Relaxed crystal structures

SbTeF7 (P1), relaxed in r2SCAN+rVV10:
{"group": "P1", "cell": {"a": 4.878, "b": 7.773, "c": 4.379, "alpha": 74.06, "beta": 116.35, "gamma": 79.13}, "sites": [["Te", "1a", 0, 0, 0], ["Sb", "1a", 0.2609, 0.4918, -0.1213], ["F", "1a", 0.3924, 0.9007, 0.0249], ["F", "1a", 0.2058, 0.1896, 0.1356], ["F", "1a", 0.8701, 0.8261, 0.7599], ["F", "1a", 0.3099, 0.7, 0.5364], ["F", "1a", 0.8496, 0.1648, 0.509], ["F", "1a", 0.5104, 0.3221, 0.761], ["F", "1a", 0.8739, 0.5265, 0.4337]]}

AgSb4Te4F30 (I-4), relaxed in r2SCAN+rVV10:
{"group": "I-4", "cell": {"a": 14.868, "c": 6.211}, "sites": [["Ag", "2a", 0, 0, 0], ["Te", "8g", 0.1171, 0.1619, 0.2799], ["Sb", "8g", 0.4014, -0.1035, 1.0021], ["F", "8g", 0.124, 0.0618, 0.0195], ["F", "8g", 0.2398, 0.143, 0.2397], ["F", "8g", 0.1293, 0.0623, 0.4793], ["F", "8g", 0.1484, 0.2592, 0.0495], ["F", "8g", 0.1509, 0.2427, 0.498], ["F", "8g", 0.348, 0.972, 0.2209], ["F", "8g", 0.4784, 0.1453, 0.7188], ["F", "4f", 0, 0.5, -0.0121]]}

Na2SbAsTe4 (P2/m), relaxed in r2SCAN+rVV10:
{"group": "P2/m", "cell": {"a": 7.426, "b": 4.275, "c": 7.88, "beta": 108.18}, "sites": [["As", "1a", 0, 0, 0], ["Sb", "1e", 0.5, 0.5, 0], ["Na", "1f", 0, 0.5, 0.5], ["Na", "1g", 0.5, 0, 0.5], ["Te", "2m", 0.756, 0, 0.229], ["Te", "2n", 0.2276, 0.5, 0.2209]]}

Sb2As2Te3 (P-3m1), relaxed in r2SCAN+rVV10:
{"group": "P-3m1", "cell": {"a": 4.061, "c": 14.882}, "sites": [["Te", "1a", 0, 0, 0], ["As", "2d", "1/3", "2/3", 0.1234], ["Te", "2d", "2/3", "1/3", 0.2301], ["Sb", "2d", "1/3", "2/3", 0.4451]]}

HgSbTeF7 (P-1), relaxed in r2SCAN+rVV10:
{"group": "P-1", "cell": {"a": 4.956, "b": 18.718, "c": 4.324, "alpha": 85.48, "beta": 121.4, "gamma": 84.35}, "sites": [["Hg", "2i", 0.2231, 0.4601, 0.3928], ["Te", "2i", 0.7699, 0.8871, 0.7464], ["Sb", "2i", 0.8926, 0.7002, 0.407], ["F", "2i", 0.1162, 0.85, 0.7119], ["F", "2i", 0.1002, 0.93, 0.1266], ["F", "2i", 0.5934, 0.8162, 0.3824], ["F", "2i", 0.6906, 0.9627, 0.3806], ["F", "2i", -0.0072, 0.7749, 0.1434], ["F", "2i", 1.1258, 0.6348, 0.2643], ["F", "2i", 0.508, 0.7, 0.9254]]}

HgSbTeF7 (P-1), relaxed in r2SCAN+rVV10:
{"group": "P-1", "cell": {"a": 4.869, "b": 35.176, "c": 4.376, "alpha": 92.74, "beta": 118.47, "gamma": 87.22}, "sites": [["Hg", "2i", 0.914, 0.5597, 0.4552], ["Hg", "2i", 0.3063, 0.5198, 0.1531], ["Te", "2i", 0.7312, 0.9409, 0.6367], ["Te", "2i", 0.1379, 0.746, 0.8415], ["Sb", "2i", 0.7058, 0.8445, 0.0968], ["Sb", "2i", 0.0875, 0.6438, 0.3269], ["F", "2i", 0.0582, 0.9228, 0.5562], ["F", "2i", 0.071, 0.9637, 0.0331], ["F", "2i", 0.5176, 0.9062, 0.2016], ["F", "2i", 0.6916, 0.982, 0.357], ["F", "2i", 0.8885, 0.8813, 0.9133], ["F", "2i", 0.8578, 0.8073, 0.8486], ["F", "2i", 0.3349, 0.8488, 0.6524], ["F", "2i", 0.4625, 0.7197, 0.7977], ["F", "2i", 0.4746, 0.7815, 0.1254], ["F", "2i", 0.8769, 0.7104, 0.4572], ["F", "2i", 0.1, 0.7749, 0.4745], ["F", "2i", 0.236, 0.6831, 0.1432], ["F", "2i", 0.3121, 0.6096, 0.1576], ["F", "2i", 0.7233, 0.6409, 0.8692]]}

Hg3Sb4Te4F28 (P-1), relaxed in r2SCAN+rVV10:
{"group": "P-1", "cell": {"a": 4.847, "b": 34.039, "c": 4.362, "alpha": 92.26, "beta": 118.25, "gamma": 91.1}, "sites": [["Hg", "1c", 0, 0.5, 0], ["Hg", "2i", 0.6356, 0.5448, 0.3315], ["Te", "2i", 0.6991, 0.9389, 0.6243], ["Te", "2i", 0.9874, 0.7371, 0.7781], ["Sb", "2i", 0.6133, 0.8391, 0.0586], ["Sb", "2i", 0.8643, 0.6313, 0.2325], ["F", "2i", 0.0158, 0.9201, 0.5371], ["F", "2i", 0.0539, 0.9626, 0.0243], ["F", "2i", 0.4637, 0.903, 0.1803], ["F", "2i", 0.6833, 0.9813, 0.3532], ["F", "2i", 0.8202, 0.877, 0.8844], ["F", "2i", 0.7449, 0.8005, 0.8015], ["F", "2i", 0.2456, 0.8436, 0.614], ["F", "2i", 0.295, 0.7099, 0.7228], ["F", "2i", 0.3469, 0.7738, 0.0708], ["F", "2i", 0.7013, 0.7011, 0.3814], ["F", "2i", 0.9686, 0.7674, 0.4198], ["F", "2i", 0.0422, 0.6711, 0.0551], ["F", "2i", 0.0639, 0.5949, 0.0551], ["F", "2i", 0.4975, 0.6284, 0.774]]}
